Relaxed surfaces of KRbSe2 (P-62m)

Miller indices refer to the conventional cell with roughly a = 9.1 Å, c = 6.2 Å. A slab's termination, or an adsorbate's site, needn't be the most stable one. Unless it was free, the lattice is the bulk crystal's, which may come from another functional.

A (11-20) slab (9 K, 9 Rb and 18 Se atoms), relaxed in r2SCAN+rVV10 with the first 12 atoms held:
36
Lattice="6.1514 0 0 0 15.6278 0 0 0 28.1983" pbc="T T F"
K 0 7.814 12.461
K 0 2.455 12.72
K 0 13.172 12.72
Se 1.866 0 14.137
Se 4.285 0 14.137
Se 1.204 5.209 14.137
Se 4.947 5.209 14.137
Se 1.204 10.419 14.137
Se 4.947 10.419 14.137
Rb 3.076 7.814 15.45
Rb 3.076 2.77 15.737
Rb 3.076 12.857 15.737
K 0 0 8.206
K 0 5.36 8.455
K 0 10.268 8.455
Se 1.213 2.609 9.616
Se 4.939 2.609 9.616
Se 1.867 7.814 9.598
Se 4.284 7.814 9.598
Se 1.213 13.019 9.616
Se 4.939 13.019 9.616
Rb 3.076 0 10.958
Rb 3.076 5.043 11.235
Rb 3.076 10.585 11.235
K 0 0 16.968
K 0 5.365 17.217
K 0 10.263 17.217
Se 1.86 7.814 18.648
Se 4.291 7.814 18.648
Se 1.206 2.608 18.679
Se 4.946 2.608 18.679
Se 1.206 13.02 18.679
Se 4.946 13.02 18.679
Rb 3.076 0 19.867
Rb 3.076 5.061 20.109
Rb 3.076 10.566 20.109

A (10-10) slab (6 K, 6 Rb and 12 Se atoms), relaxed in r2SCAN+rVV10:
24
Lattice="6.1514 0 0 0 9.0227 0 0 0 29.2548" pbc="T T F"
Rb 3.076 2.706 7.892
Se 1.206 0.042 8.27
Se 4.945 0.042 8.27
K 0 6.189 8.431
Se 1.865 4.488 10.58
Se 4.286 4.488 10.58
K 0 1.642 10.817
Rb 3.076 7.729 10.79
K 0 5.922 13.105
Rb 3.076 2.895 13.394
Se 1.207 8.995 13.433
Se 4.945 8.995 13.433
Se 1.207 4.483 15.821
Se 4.945 4.483 15.821
Rb 3.076 7.406 15.861
K 0 1.41 16.15
K 0 6.153 18.437
Rb 3.076 3.217 18.465
Se 1.865 8.999 18.674
Se 4.286 8.999 18.674
K 0 1.678 20.824
Se 1.206 4.554 20.985
Se 4.945 4.554 20.985
Rb 3.076 7.217 21.363

A (11-22) slab (15 K, 15 Rb and 30 Se atoms), relaxed in r2SCAN+rVV10 with the first 24 atoms held:
60
Lattice="10.9201 0 0 0 15.6278 0 0 0 29.6099" pbc="T T F"
Rb 0.386 0 13.033
Rb 0.149 5.043 13.194
Rb 0.149 10.584 13.194
Se 7.609 5.209 13.288
Se 2.152 7.814 13.293
Se 7.609 10.419 13.288
Se 7.981 0 13.835
Se 2.524 2.605 13.84
Se 2.524 13.023 13.84
K 4.588 0 13.89
K 4.374 5.358 14.036
K 4.374 10.269 14.036
Rb 7.578 7.814 15.574
Rb 7.341 2.77 15.736
Rb 7.341 12.857 15.736
Se 9.344 0 15.834
Se 3.881 2.605 15.83
Se 3.881 13.023 15.83
Se 9.717 5.209 16.381
K 0.86 7.814 16.432
Se 4.254 7.814 16.376
Se 9.717 10.419 16.381
K 0.647 2.455 16.577
K 0.647 13.172 16.577
Rb 7.831 15.34 8.078
Se 9.966 2.334 8.725
Se 10.137 12.922 8.808
Se 4.562 15.621 8.817
K 1.163 15.508 8.852
K 9.956 5.296 9.567
Rb 3.919 2.743 10.616
Rb 4.124 7.782 10.565
Rb 3.796 12.821 10.596
Se 0.398 2.637 10.703
Se 0.411 13.123 10.89
Se 5.849 15.56 10.86
Se 6.6 5.278 11.084
Se 0.826 7.746 11.265
Se 6.208 10.359 11.324
K 8.129 13.077 11.391
K 8.094 2.317 11.469
K 8.369 8 11.503
Rb 3.726 15.62 17.983
Rb 3.613 10.61 18.333
Rb 3.604 5.03 18.351
Se 0.09 5.185 18.419
Se 5.611 7.815 18.378
Se 0.104 10.436 18.411
Se 0.487 0.005 18.837
K 8.095 0.001 18.891
Se 5.936 2.483 18.889
Se 5.944 13.149 18.907
K 7.775 5.224 19.065
K 7.785 10.413 19.062
Se 1.825 0.006 20.849
Rb 10.686 2.64 20.802
Rb 10.705 12.984 20.792
Se 7.27 2.546 20.896
Se 7.292 13.09 20.906
K 5.234 15.623 21.237

A (10-11) slab (18 K, 18 Rb and 36 Se atoms), relaxed in r2SCAN+rVV10 with the first 26 atoms held:
72
Lattice="10.9201 0 0 3.4651 16.4335 0 0 0 30.4001" pbc="T T F"
K 11.829 7.207 12.783
K 8.102 15.423 12.783
Se 9.979 4.527 13.448
Se 6.252 12.744 13.448
Rb 7.841 1.801 13.486
Rb 4.113 10.017 13.486
Se 4.516 2.049 14.25
Se 11.709 10.266 14.25
K 1.122 2.066 14.302
K 8.315 10.283 14.302
Se 6.252 7.79 15.059
Se 13.445 16.007 15.059
Rb 3.876 5.271 15.2
Rb 11.069 13.488 15.2
Se 11.336 5.143 15.341
Se 7.609 13.359 15.341
K 8.102 5.232 16.098
K 4.374 13.449 16.098
Se 5.879 2.667 16.151
Se 13.072 10.884 16.151
Rb 3.876 0.002 16.914
Rb 11.069 8.219 16.914
Se 0.416 0.189 16.952
Se 7.609 8.405 16.952
K 8.102 0.562 17.617
K 4.374 8.779 17.617
Se 2.813 10.95 8.648
Rb 4.365 0.452 8.675
Se 6.546 3.037 8.675
Rb 11.432 8.457 8.726
K 13.501 14.037 8.775
Se 1.005 0.395 9.403
K 4.893 8.604 9.469
Se 8.238 8.846 9.463
K 8.517 0.769 9.589
Se 10.202 14.434 9.889
Se 2.698 6.252 10.205
Rb 11.252 3.696 10.318
Rb 7.58 11.995 10.295
Se 4.092 11.779 10.517
Se 7.809 3.588 10.654
K 4.596 3.741 11.182
Se 2.346 1.052 11.308
K 11.787 11.758 11.256
Se 9.557 9.391 11.407
Se 11.343 14.985 11.946
Rb 7.587 6.656 11.988
Se 4.059 6.859 12.102
Rb 3.911 14.849 12.19
Rb 7.595 11.531 18.214
Se 2.544 6.204 18.318
Rb 11.276 3.411 18.404
Se 9.786 14.234 18.454
Se 7.886 3.637 19.005
K 11.973 11.819 19.147
Se 4.387 11.962 19.093
K 4.514 3.742 19.233
Se 2.534 1.207 19.697
Se 9.812 9.411 19.9
Rb 7.359 6.872 20.048
Se 3.886 6.846 20.216
Rb 3.645 15.195 20.169
Se 10.975 14.783 20.484
K 7.713 15.298 20.782
Se 9.203 4.238 20.941
K 11.593 6.692 20.963
Se 5.756 12.544 20.997
K 9.12 12.079 21.579
Se 3.689 1.802 21.728
Rb 7.116 1.764 21.715
Rb 3.726 9.918 21.708
Se 11.275 9.847 21.767

A (21-30) slab (12 K, 12 Rb and 24 Se atoms), relaxed in r2SCAN+rVV10 with the first 24 atoms held:
48
Lattice="6.1514 0 0 0 23.8718 0 0 0 28.9298" pbc="T T F"
Se 1.204 11.936 12.057
Se 4.947 11.936 12.057
Rb 3.076 20.074 12.12
K 0 3.848 12.17
Se 1.204 6.821 13.041
Se 4.947 6.821 13.041
K 0 22.898 13.098
Rb 3.076 14.633 13.167
Rb 3.076 9.626 13.838
K 0 17.587 13.857
Se 1.866 1.705 14.026
Se 4.285 1.705 14.026
Se 1.204 20.462 15.01
Se 4.947 20.462 15.01
Rb 3.076 4.728 15.073
K 0 12.374 15.123
Se 1.204 15.346 15.995
Se 4.947 15.346 15.995
K 0 7.552 16.051
Rb 3.076 23.159 16.12
K 0 2.241 16.81
Rb 3.076 18.152 16.791
Se 1.866 10.231 16.979
Se 4.285 10.231 16.979
K 0 0.591 8.21
Se 1.205 3.357 9.192
Se 4.946 3.357 9.192
K 0 19.222 9.439
Se 1.212 22.113 10.08
Se 4.94 22.113 10.08
Rb 3.076 5.84 10.168
K 0 14.417 10.345
Rb 3.076 1.049 10.902
Se 1.867 17.009 11.059
Se 4.285 17.009 11.059
K 0 9.157 11.175
Rb 3.076 13.172 17.9
Se 1.206 5.163 17.979
Se 4.945 5.163 17.979
K 0 20.984 18.069
K 0 16.557 18.855
Se 1.207 0.067 18.986
Se 4.944 0.067 18.986
Rb 3.076 7.805 18.978
Rb 3.076 2.817 19.68
Se 1.87 18.861 19.845
Se 4.281 18.861 19.845
Rb 3.076 21.762 20.892

A (11-20) slab (15 K, 15 Rb and 30 Se atoms), relaxed in r2SCAN+rVV10 with the first 24 atoms held:
60
Lattice="6.1514 0 0 0 15.6278 0 0 0 37.221" pbc="T T F"
Se 1.866 0 14.137
Se 4.285 0 14.137
Se 1.204 5.209 14.137
Se 4.947 5.209 14.137
Se 1.204 10.419 14.137
Se 4.947 10.419 14.137
Rb 3.076 7.814 15.45
Rb 3.076 2.77 15.737
Rb 3.076 12.857 15.737
K 0 0 16.973
K 0 5.358 17.231
K 0 10.269 17.231
Se 1.204 2.605 18.649
Se 4.947 2.605 18.649
Se 1.866 7.814 18.649
Se 4.285 7.814 18.649
Se 1.204 13.023 18.649
Se 4.947 13.023 18.649
Rb 3.076 0 19.961
Rb 3.076 5.043 20.248
Rb 3.076 10.584 20.248
K 0 7.814 21.484
K 0 2.455 21.742
K 0 13.172 21.742
K 0 0 8.203
K 0 5.36 8.454
K 0 10.268 8.454
Se 1.213 2.608 9.611
Se 4.938 2.608 9.611
Se 1.867 7.814 9.6
Se 4.284 7.814 9.6
Se 1.213 13.019 9.611
Se 4.938 13.019 9.611
Rb 3.076 0 10.954
Rb 3.076 5.04 11.233
Rb 3.076 10.587 11.233
K 0 7.814 12.462
K 0 2.455 12.711
K 0 13.173 12.711
Se 1.863 0 23.165
Se 4.288 0 23.165
Se 1.207 5.206 23.155
Se 4.945 5.206 23.155
Se 1.207 10.421 23.155
Se 4.945 10.421 23.155
Rb 3.076 7.814 24.471
Rb 3.076 2.77 24.768
Rb 3.076 12.858 24.768
K 0 0 25.998
K 0 5.364 26.237
K 0 10.264 26.237
Se 1.206 2.609 27.706
Se 4.946 2.609 27.706
Se 1.86 7.814 27.668
Se 4.291 7.814 27.668
Se 1.206 13.019 27.706
Se 4.946 13.019 27.706
Rb 3.076 0 28.896
Rb 3.076 5.065 29.132
Rb 3.076 10.563 29.132
